Relaxed structures from a DFT study of TiCl4 adsorbed on θ-TaN(0001), with a full layer of NH in the places of the next N

They can include metastable forms and reference structures, such as a clean host or a free molecule. Learned potentials proposed many of the starting structures, and made any amorphous part.

A slab (Cl4H12N48Ta48Ti), relaxed in r2SCAN+rVV10 with the first 36 atoms held:
113
Lattice="10.1499 0 0 -5.0749 8.79 0 0 0 32" pbc="T T F"
Ta 0 0 5
Ta 5.075 0 5
Ta 2.537 1.465 5
Ta 7.612 1.465 5
Ta 0 2.93 5
Ta 5.075 2.93 5
Ta -2.537 4.395 5
Ta 2.537 4.395 5
Ta 0 5.86 5
Ta 5.075 5.86 5
Ta -2.537 7.325 5
Ta 2.537 7.325 5
N 3.383 0 6.44
N 8.458 0 6.44
N 0.846 1.465 6.44
N 5.921 1.465 6.44
N -1.692 2.93 6.44
N 3.383 2.93 6.44
N 0.846 4.395 6.44
N 5.921 4.395 6.44
N -1.692 5.86 6.44
N 3.383 5.86 6.44
N -4.229 7.325 6.44
N 0.846 7.325 6.44
Ta 0 0 7.88
Ta 5.075 0 7.88
Ta 2.537 1.465 7.88
Ta 7.612 1.465 7.88
Ta 0 2.93 7.88
Ta 5.075 2.93 7.88
Ta -2.537 4.395 7.88
Ta 2.537 4.395 7.88
Ta 0 5.86 7.88
Ta 5.075 5.86 7.88
Ta -2.537 7.325 7.88
Ta 2.537 7.325 7.88
N 3.383 0 9.313
N 8.458 -0.001 9.313
N 0.846 1.464 9.313
N 5.92 1.465 9.313
N -1.692 2.929 9.313
N 3.383 2.929 9.313
N 0.846 4.395 9.313
N 5.92 4.395 9.313
N -1.692 5.86 9.313
N 3.383 5.86 9.313
N -4.229 7.324 9.313
N 0.846 7.325 9.313
Ta 2.537 1.464 10.771
Ta 7.612 1.464 10.77
Ta 0 2.929 10.769
Ta 5.074 2.929 10.771
Ta 2.537 4.394 10.77
Ta 7.611 4.394 10.769
Ta -0.001 5.859 10.769
Ta 5.074 5.859 10.77
Ta -2.538 7.324 10.77
Ta 2.537 7.324 10.77
Ta -0.001 8.789 10.77
Ta 5.074 8.789 10.771
N 3.383 -0.001 12.175
N 8.459 0 12.175
N 0.846 1.464 12.175
N 5.92 1.465 12.175
N -1.692 2.929 12.173
N 3.383 2.929 12.175
N 0.845 4.394 12.173
N 5.921 4.394 12.174
N -1.692 5.859 12.173
N 3.383 5.86 12.174
N -4.229 7.324 12.175
N 0.846 7.324 12.174
Ta 2.537 1.463 13.64
Ta 7.612 1.464 13.637
Ta 0 2.928 13.636
Ta 5.073 2.929 13.64
Ta 2.537 4.394 13.636
Ta 7.611 4.393 13.636
Ta -0.001 5.859 13.635
Ta 5.073 5.858 13.64
Ta -2.538 7.324 13.637
Ta 2.538 7.325 13.639
Ta -5.075 8.788 13.64
Ta 0 8.789 13.64
N 8.46 0.003 14.869
N 0.847 1.467 14.867
N 5.923 1.468 14.87
N -1.689 2.93 14.862
N 3.382 2.932 14.87
N 0.847 4.399 14.86
N 5.921 4.397 14.866
N -1.692 5.861 14.862
N 3.382 5.861 14.869
N -4.227 7.325 14.87
N 0.848 7.327 14.863
N -1.69 8.789 14.87
H 8.46 0.014 15.881
H 0.837 1.5 15.879
H 5.933 1.477 15.882
H -1.694 2.943 15.875
H 3.374 2.941 15.882
H 0.857 4.391 15.873
H 5.954 4.402 15.878
H -1.686 5.872 15.875
H 3.377 5.861 15.881
H -4.216 7.326 15.882
H 0.837 7.305 15.875
H -1.685 8.783 15.882
Cl 7.392 3.987 18.115
Cl -0.198 6.519 18.111
Cl 0.719 3.043 18.154
Ti -0.753 4.523 18.892
Cl -0.759 4.557 21.076

A slab (Cl4H12N48Ta48Ti), relaxed in r2SCAN+rVV10 with the first 36 atoms held:
113
Lattice="10.1499 0 0 -5.0749 8.79 0 0 0 32" pbc="T T F"
Ta 0 0 5
Ta 5.075 0 5
Ta 2.537 1.465 5
Ta 7.612 1.465 5
Ta 0 2.93 5
Ta 5.075 2.93 5
Ta -2.537 4.395 5
Ta 2.537 4.395 5
Ta 0 5.86 5
Ta 5.075 5.86 5
Ta -2.537 7.325 5
Ta 2.537 7.325 5
N 3.383 0 6.44
N 8.458 0 6.44
N 0.846 1.465 6.44
N 5.921 1.465 6.44
N -1.692 2.93 6.44
N 3.383 2.93 6.44
N 0.846 4.395 6.44
N 5.921 4.395 6.44
N -1.692 5.86 6.44
N 3.383 5.86 6.44
N -4.229 7.325 6.44
N 0.846 7.325 6.44
Ta 0 0 7.88
Ta 5.075 0 7.88
Ta 2.537 1.465 7.88
Ta 7.612 1.465 7.88
Ta 0 2.93 7.88
Ta 5.075 2.93 7.88
Ta -2.537 4.395 7.88
Ta 2.537 4.395 7.88
Ta 0 5.86 7.88
Ta 5.075 5.86 7.88
Ta -2.537 7.325 7.88
Ta 2.537 7.325 7.88
N 3.383 0 9.313
N 8.458 -0.001 9.313
N 0.845 1.465 9.313
N 5.921 1.465 9.313
N -1.692 2.929 9.313
N 3.383 2.93 9.313
N 0.846 4.394 9.313
N 5.92 4.394 9.313
N -1.692 5.859 9.313
N 3.383 5.859 9.313
N -4.229 7.324 9.313
N 0.846 7.324 9.313
Ta 2.537 1.464 10.769
Ta 7.612 1.464 10.771
Ta -0.001 2.929 10.77
Ta 5.074 2.929 10.771
Ta 2.537 4.394 10.771
Ta 7.611 4.393 10.77
Ta -0.001 5.859 10.77
Ta 5.074 5.859 10.77
Ta -2.538 7.324 10.769
Ta 2.537 7.324 10.77
Ta -0.001 8.789 10.77
Ta 5.074 8.789 10.77
N 8.458 -0.001 12.175
N 0.845 1.464 12.173
N 5.92 1.464 12.175
N 3.383 2.929 12.175
N 8.458 2.929 12.175
N 0.845 4.394 12.175
N 5.92 4.394 12.174
N -1.692 5.859 12.174
N 3.383 5.859 12.175
N -4.229 7.324 12.174
N 0.845 7.324 12.174
N -1.692 8.789 12.173
Ta 2.536 1.464 13.636
Ta 7.611 1.463 13.642
Ta -0.001 2.928 13.639
Ta 5.074 2.929 13.64
Ta 2.537 4.393 13.64
Ta 7.611 4.393 13.636
Ta 0 5.858 13.636
Ta 5.074 5.857 13.637
Ta -2.538 7.323 13.639
Ta 2.536 7.324 13.64
Ta 0 8.789 13.636
Ta 5.074 8.789 13.636
N 3.383 0.004 14.861
N 8.46 0 14.87
N 0.847 1.467 14.863
N 5.92 1.465 14.87
N -1.691 2.933 14.87
N 3.384 2.93 14.87
N 0.845 4.396 14.869
N 5.921 4.397 14.866
N -1.688 5.861 14.861
N 3.384 5.862 14.87
N 0.846 7.325 14.864
N 5.92 7.324 14.863
H 3.404 0.014 15.873
H 8.477 0.002 15.883
H 0.861 1.449 15.875
H 5.912 1.457 15.883
H 3.385 2.921 15.882
H -1.692 2.951 15.882
H 0.838 4.407 15.881
H 5.939 4.421 15.878
H -1.694 5.85 15.874
H 3.396 5.871 15.882
H -4.235 7.342 15.875
H 0.823 7.333 15.876
Cl 1.066 0.014 18.12
Cl -2.918 5.382 18.137
Cl -0.497 8.044 18.122
Ti -2.472 7.413 18.9
Cl -2.468 7.43 21.084

A slab (Cl4H12N48Ta48Ti, net moment 0.9 μB), relaxed in r2SCAN+rVV10 with the first 36 atoms held:
113
Lattice="10.1499 0 0 -5.0749 8.79 0 0 0 32" pbc="T T F"
Ta 0 0 5
Ta 5.075 0 5
Ta 2.537 1.465 5
Ta 7.612 1.465 5
Ta 0 2.93 5
Ta 5.075 2.93 5
Ta -2.537 4.395 5
Ta 2.537 4.395 5
Ta 0 5.86 5
Ta 5.075 5.86 5
Ta -2.537 7.325 5
Ta 2.537 7.325 5
N 3.383 0 6.44
N 8.458 0 6.44
N 0.846 1.465 6.44
N 5.921 1.465 6.44
N -1.692 2.93 6.44
N 3.383 2.93 6.44
N 0.846 4.395 6.44
N 5.921 4.395 6.44
N -1.692 5.86 6.44
N 3.383 5.86 6.44
N -4.229 7.325 6.44
N 0.846 7.325 6.44
Ta 0 0 7.88
Ta 5.075 0 7.88
Ta 2.537 1.465 7.88
Ta 7.612 1.465 7.88
Ta 0 2.93 7.88
Ta 5.075 2.93 7.88
Ta -2.537 4.395 7.88
Ta 2.537 4.395 7.88
Ta 0 5.86 7.88
Ta 5.075 5.86 7.88
Ta -2.537 7.325 7.88
Ta 2.537 7.325 7.88
N 3.383 0 9.315
N 8.458 -0.001 9.314
N 0.845 1.465 9.314
N 5.921 1.465 9.314
N -1.692 2.929 9.316
N 3.382 2.929 9.314
N 0.845 4.394 9.314
N 5.921 4.394 9.313
N -1.692 5.86 9.314
N 3.383 5.859 9.314
N -4.229 7.325 9.313
N 0.846 7.325 9.314
Ta 2.536 1.464 10.77
Ta 7.613 1.462 10.77
Ta 0 2.929 10.77
Ta 5.073 2.929 10.768
Ta -2.537 4.395 10.768
Ta 2.536 4.395 10.769
Ta 0.001 5.86 10.771
Ta 5.075 5.859 10.768
Ta -2.538 7.325 10.769
Ta 2.537 7.324 10.77
Ta -5.075 8.789 10.771
Ta 0 8.789 10.77
N 3.383 0 12.172
N 0.841 1.46 12.175
N 5.917 1.467 12.174
N -1.689 2.929 12.17
N 3.389 2.929 12.17
N 0.84 4.398 12.175
N 5.917 4.391 12.171
N -1.688 5.859 12.172
N 3.384 5.857 12.17
N -4.231 7.327 12.173
N 0.843 7.322 12.174
N 3.388 8.789 12.175
Ta 5.062 0.002 13.639
Ta 2.541 1.451 13.638
Ta 7.627 1.458 13.639
Ta -0.018 2.929 13.641
Ta 5.055 2.929 13.638
Ta -2.522 4.397 13.632
Ta 2.538 4.408 13.638
Ta 0.001 5.864 13.643
Ta 5.06 5.858 13.632
Ta -2.528 7.342 13.639
Ta 2.546 7.307 13.638
Ta -5.071 8.783 13.643
N 5.935 4.394 14.849
N 3.387 0.006 14.867
N 0.848 1.477 14.866
N 5.936 1.47 14.858
N 3.364 2.932 14.859
N 8.438 2.928 14.855
N 0.845 4.383 14.867
N -1.706 5.86 14.86
N 3.384 5.855 14.86
N -4.218 7.306 14.862
N 0.855 7.34 14.866
N 3.374 8.786 14.865
H 3.388 0.014 15.879
H 8.421 0.015 15.877
H 0.86 1.5 15.879
H 5.935 1.507 15.871
H 3.402 2.935 15.873
H 8.396 2.968 15.868
H 0.856 4.367 15.88
H 5.964 4.401 15.862
H -1.755 5.812 15.872
H 3.433 5.847 15.872
H 5.926 7.256 15.874
H 0.867 7.36 15.879
Cl 4.805 2.458 18.041
Cl -2.218 4.287 18.049
Cl 4.837 6.082 18.06
Ti 5.848 4.258 18.864
Cl 5.805 4.157 21.053

A slab (H12N48Ta48, net moment 1.7 μB), relaxed in r2SCAN+rVV10 with the first 36 atoms held:
108
Lattice="10.1499 0 0 -5.0749 8.79 0 0 0 28" pbc="T T F"
Ta 0 0 5
Ta 5.075 0 5
Ta 2.537 1.465 5
Ta 7.612 1.465 5
Ta 0 2.93 5
Ta 5.075 2.93 5
Ta -2.537 4.395 5
Ta 2.537 4.395 5
Ta 0 5.86 5
Ta 5.075 5.86 5
Ta -2.537 7.325 5
Ta 2.537 7.325 5
N 3.383 0 6.44
N 8.458 0 6.44
N 0.846 1.465 6.44
N 5.921 1.465 6.44
N -1.692 2.93 6.44
N 3.383 2.93 6.44
N 0.846 4.395 6.44
N 5.921 4.395 6.44
N -1.692 5.86 6.44
N 3.383 5.86 6.44
N -4.229 7.325 6.44
N 0.846 7.325 6.44
Ta 0 0 7.88
Ta 5.075 0 7.88
Ta 2.537 1.465 7.88
Ta 7.612 1.465 7.88
Ta 0 2.93 7.88
Ta 5.075 2.93 7.88
Ta -2.537 4.395 7.88
Ta 2.537 4.395 7.88
Ta 0 5.86 7.88
Ta 5.075 5.86 7.88
Ta -2.537 7.325 7.88
Ta 2.537 7.325 7.88
N 3.383 0 9.315
N 8.458 -0.001 9.313
N 0.845 1.464 9.313
N 5.92 1.465 9.313
N -1.692 2.929 9.315
N 3.383 2.93 9.313
N 0.845 4.395 9.313
N 5.921 4.395 9.313
N -1.692 5.86 9.313
N 3.383 5.86 9.314
N -4.229 7.325 9.313
N 0.846 7.325 9.313
Ta 2.537 1.464 10.77
Ta 7.612 1.464 10.77
Ta -0.001 2.929 10.769
Ta 5.074 2.929 10.77
Ta 2.537 4.394 10.77
Ta 7.612 4.394 10.77
Ta 0 5.859 10.77
Ta 5.074 5.859 10.769
Ta -2.538 7.324 10.77
Ta 2.537 7.324 10.77
Ta 0 8.789 10.769
Ta 5.074 8.789 10.77
N 0.843 1.461 12.174
N 5.918 1.468 12.175
N 3.387 2.929 12.175
N 8.457 2.929 12.173
N 0.843 4.398 12.175
N 5.918 4.39 12.175
N -1.688 5.859 12.175
N 3.383 5.858 12.172
N -4.231 7.328 12.175
N 0.844 7.321 12.174
N -1.692 8.789 12.172
N 3.387 8.789 12.175
Ta 5.061 -0.001 13.636
Ta 2.543 1.453 13.637
Ta 7.618 1.474 13.638
Ta -0.014 2.929 13.636
Ta 5.074 2.929 13.64
Ta 2.542 4.404 13.637
Ta 7.618 4.382 13.637
Ta -0.001 5.858 13.64
Ta 5.061 5.859 13.636
Ta -2.532 7.335 13.638
Ta 2.544 7.312 13.637
Ta 5.074 8.788 13.64
N 3.384 0.001 14.87
N 8.448 0 14.87
N 0.851 1.475 14.868
N 5.927 1.456 14.87
N -1.691 2.93 14.87
N 3.373 2.931 14.87
N 0.85 4.386 14.869
N 5.927 4.406 14.868
N -1.703 5.86 14.87
N 3.383 5.86 14.87
N -4.223 7.315 14.869
N 0.851 7.336 14.868
H 3.387 0.004 15.881
H 8.433 0.004 15.882
H 5.935 1.446 15.882
H 0.861 1.496 15.88
H -1.69 2.937 15.881
H 3.359 2.934 15.882
H 0.859 4.375 15.881
H 5.937 4.427 15.88
H -1.719 5.863 15.882
H 3.392 5.863 15.881
H -4.213 7.301 15.881
H 0.863 7.358 15.88

A slab (Cl4H12N48Ta48Ti, net moment 0.4 μB), relaxed in rev-vdW-DF2 with the first 36 atoms held:
113
Lattice="10.1844 0 0 -5.0922 8.8199 0 0 0 32.1088" pbc="T T F"
Ta 0 0 5.017
Ta 5.092 0 5.017
Ta 2.546 1.47 5.017
Ta 7.638 1.47 5.017
Ta 0 2.94 5.017
Ta 5.092 2.94 5.017
Ta -2.546 4.41 5.017
Ta 2.546 4.41 5.017
Ta 0 5.88 5.017
Ta 5.092 5.88 5.017
Ta -2.546 7.35 5.017
Ta 2.546 7.35 5.017
N 3.394 0 6.462
N 8.487 0 6.462
N 0.849 1.47 6.462
N 5.941 1.47 6.462
N -1.698 2.94 6.462
N 3.395 2.94 6.462
N 0.849 4.41 6.462
N 5.941 4.41 6.462
N -1.698 5.88 6.462
N 3.394 5.88 6.462
N -4.243 7.35 6.462
N 0.849 7.35 6.462
Ta 0 0 7.907
Ta 5.092 0 7.907
Ta 2.546 1.47 7.907
Ta 7.638 1.47 7.907
Ta 0 2.94 7.907
Ta 5.092 2.94 7.907
Ta -2.546 4.41 7.907
Ta 2.546 4.41 7.907
Ta 0 5.88 7.907
Ta 5.092 5.88 7.907
Ta -2.546 7.35 7.907
Ta 2.546 7.35 7.907
N 3.395 0 9.345
N 8.487 -0.001 9.345
N 0.848 1.47 9.345
N 5.941 1.469 9.345
N -1.697 2.939 9.345
N 3.394 2.94 9.345
N 0.848 4.41 9.345
N 5.941 4.41 9.344
N -1.697 5.88 9.345
N 3.394 5.88 9.345
N 0.848 7.35 9.345
N -4.243 7.35 9.345
Ta 0 -0.001 10.807
Ta 2.545 1.469 10.807
Ta 7.638 1.469 10.806
Ta 0 2.939 10.807
Ta 5.091 2.939 10.805
Ta -2.546 4.409 10.805
Ta 2.545 4.409 10.806
Ta 0 5.879 10.807
Ta 5.091 5.879 10.805
Ta -2.546 7.35 10.806
Ta 2.545 7.349 10.807
Ta 0 8.819 10.807
N 3.395 0.001 12.215
N 8.487 -0.001 12.216
N 0.849 1.47 12.216
N 5.941 1.47 12.214
N -1.698 2.94 12.214
N 3.395 2.94 12.214
N 0.848 4.41 12.216
N 5.941 4.41 12.211
N -1.698 5.88 12.214
N 3.395 5.879 12.214
N -4.243 7.35 12.214
N 0.849 7.35 12.216
Ta 5.093 0 13.684
Ta 2.546 1.47 13.684
Ta 7.638 1.468 13.684
Ta -0.002 2.939 13.684
Ta 5.091 2.938 13.677
Ta -2.546 4.409 13.677
Ta 2.544 4.409 13.684
Ta -0.002 5.879 13.684
Ta 5.091 5.88 13.677
Ta 2.546 7.348 13.684
Ta -2.546 7.35 13.684
Ta -5.092 8.818 13.684
N 3.397 0.004 14.921
N 8.489 -0.001 14.921
N 0.85 1.472 14.921
N 5.944 1.472 14.915
N -1.698 2.94 14.915
N 3.396 2.943 14.915
N 0.847 4.411 14.921
N 5.942 4.411 14.907
N -1.698 5.882 14.915
N 3.396 5.88 14.915
N -4.241 7.35 14.915
N 0.85 7.352 14.921
H 3.399 0.007 15.943
H 8.491 0.005 15.943
H 0.852 1.476 15.943
H 5.932 1.507 15.937
H -1.716 2.972 15.937
H 3.432 2.95 15.937
H 0.85 4.415 15.943
H 5.943 4.417 15.928
H -1.716 5.858 15.937
H 3.432 5.88 15.937
H 5.932 7.323 15.937
H 0.852 7.356 15.943
Cl 4.911 2.604 18.169
Cl -2.148 4.407 18.163
Cl 4.913 6.211 18.155
Ti 5.954 4.41 18.959
Cl 5.955 4.421 21.153

A slab (Cl4H12N48Ta48Ti, net moment 0.4 μB), relaxed in vdW-DF2 with the first 36 atoms held:
113
Lattice="10.427 0 0 -5.2135 9.03 0 0 0 32.8736" pbc="T T F"
Ta 0 0 5.136
Ta 5.214 0 5.136
Ta 2.606 1.505 5.136
Ta 7.82 1.505 5.136
Ta 0 3.01 5.136
Ta 5.214 3.01 5.136
Ta -2.606 4.515 5.136
Ta 2.606 4.515 5.136
Ta 0 6.02 5.136
Ta 5.213 6.02 5.136
Ta -2.606 7.525 5.136
Ta 2.606 7.525 5.136
N 3.475 0 6.616
N 8.689 0 6.616
N 0.869 1.505 6.616
N 6.083 1.505 6.616
N -1.738 3.01 6.616
N 3.475 3.01 6.616
N 0.869 4.515 6.616
N 6.083 4.515 6.616
N -1.738 6.02 6.616
N 3.475 6.02 6.616
N -4.345 7.525 6.616
N 0.869 7.525 6.616
Ta 0 0 8.095
Ta 5.214 0 8.095
Ta 2.606 1.505 8.095
Ta 7.82 1.505 8.095
Ta 0 3.01 8.095
Ta 5.214 3.01 8.095
Ta -2.606 4.515 8.095
Ta 2.606 4.515 8.095
Ta 0 6.02 8.095
Ta 5.213 6.02 8.095
Ta -2.606 7.525 8.095
Ta 2.606 7.525 8.095
N 3.475 0 9.566
N 8.689 -0.001 9.566
N 0.868 1.504 9.566
N 6.082 1.504 9.566
N -1.738 3.009 9.566
N 3.475 3.009 9.566
N 0.868 4.514 9.566
N 6.082 4.514 9.565
N -1.738 6.02 9.566
N 3.475 6.02 9.566
N -4.345 7.525 9.566
N 0.869 7.525 9.566
Ta 10.426 -0.001 11.066
Ta 2.606 1.504 11.066
Ta 7.82 1.504 11.065
Ta 0 3.009 11.066
Ta 5.213 3.009 11.063
Ta -2.607 4.514 11.063
Ta 2.605 4.514 11.065
Ta 0 6.019 11.066
Ta 5.213 6.019 11.063
Ta -2.607 7.525 11.065
Ta 2.606 7.524 11.066
Ta -0.001 9.029 11.066
N 3.475 0 12.507
N 0.868 1.504 12.507
N 6.082 1.504 12.505
N 3.475 3.01 12.505
N 8.688 3.009 12.505
N 0.868 4.514 12.507
N 6.082 4.514 12.501
N -1.739 6.02 12.505
N 3.475 6.019 12.505
N -4.345 7.524 12.505
N 0.868 7.525 12.507
N 3.475 9.029 12.507
Ta 5.213 0 14.013
Ta 2.606 1.505 14.013
Ta 7.82 1.502 14.013
Ta -0.002 3.009 14.013
Ta 5.212 3.007 14.004
Ta -2.606 4.514 14.004
Ta 2.604 4.514 14.012
Ta -0.002 6.019 14.013
Ta 5.212 6.02 14.005
Ta -2.607 7.525 14.013
Ta 2.606 7.523 14.013
Ta 5.213 9.028 14.013
N 6.083 4.516 15.24
N 3.477 0.003 15.258
N 0.869 1.506 15.258
N 6.084 1.508 15.252
N 3.476 3.013 15.251
N 8.687 3.011 15.252
N 0.867 4.516 15.258
N -1.74 6.021 15.252
N 3.477 6.019 15.252
N -4.343 7.524 15.252
N 0.869 7.526 15.258
N 3.477 9.028 15.259
H 3.478 0.006 16.276
H 8.692 0 16.276
H 0.871 1.508 16.276
H 6.071 1.538 16.27
H -1.756 3.039 16.27
H 3.508 3.017 16.269
H 0.869 4.518 16.276
H 6.087 4.516 16.256
H -1.756 5.998 16.269
H 3.508 6.02 16.269
H 0.871 7.528 16.276
H 6.07 7.5 16.269
Cl 4.994 2.712 18.565
Cl -2.257 4.546 18.564
Cl 4.991 6.386 18.563
Ti 6.051 4.55 19.374
Cl 6.047 4.556 21.602
